Relaxed surfaces of CoNiGa2 (Fm-3m)

Miller indices refer to the conventional cell with roughly a = 5.7 Å. A slab's termination, or an adsorbate's site, needn't be the most stable one. Unless it was free, the lattice is the bulk crystal's, which may come from another functional.

A (110) slab with CH3 added as an adsorbate (CCo10Ga20H3Ni10, net moment 13 μB), relaxed in r2SCAN with the first 24 atoms held:
44
Lattice="4.0721 5.7589 0 -4.0721 5.7589 0 0 0 22.1643" pbc="T T F"
Ga -2.036 4.304 5.628
Ga 2.036 4.304 5.628
Ga -2.036 7.214 5.628
Ga 2.036 7.214 5.628
Co 0 0 5.791
Co 0 5.759 5.791
Ni 0 2.879 5.853
Ni 0 8.638 5.853
Ga 0 1.427 7.78
Co -2.036 2.879 7.826
Co 2.036 2.879 7.826
Ga 0 4.332 7.78
Ni -2.036 5.759 7.834
Ni 2.036 5.759 7.834
Ga 0 7.186 7.78
Ga 0 10.09 7.78
Co 0 0 9.832
Ni 0 2.879 9.832
Ga -2.036 4.324 9.832
Ga 2.036 4.324 9.832
Co 0 5.759 9.832
Ga -2.036 7.194 9.832
Ga 2.036 7.194 9.832
Ni 0 8.638 9.832
Co -2.022 2.88 11.836
Co 2.027 2.88 11.834
Ni -2.034 5.759 11.822
Ni 2.037 5.76 11.822
Ga 0.002 1.456 11.926
Ga 0.002 4.302 11.929
Ga 0.002 7.189 11.868
Ga 0.002 10.088 11.866
Ni -0.004 8.641 13.788
Co -0.003 5.774 13.864
Co -0.003 11.503 13.859
Ga -2.054 4.307 13.996
Ga 2.05 4.312 13.997
Ga -2.018 7.209 13.998
Ga 2.014 7.214 13.998
Ni 0.003 2.872 14.056
C 0.077 2.85 16.06
H -0.289 1.896 16.436
H 1.096 2.993 16.419
H -0.541 3.655 16.453
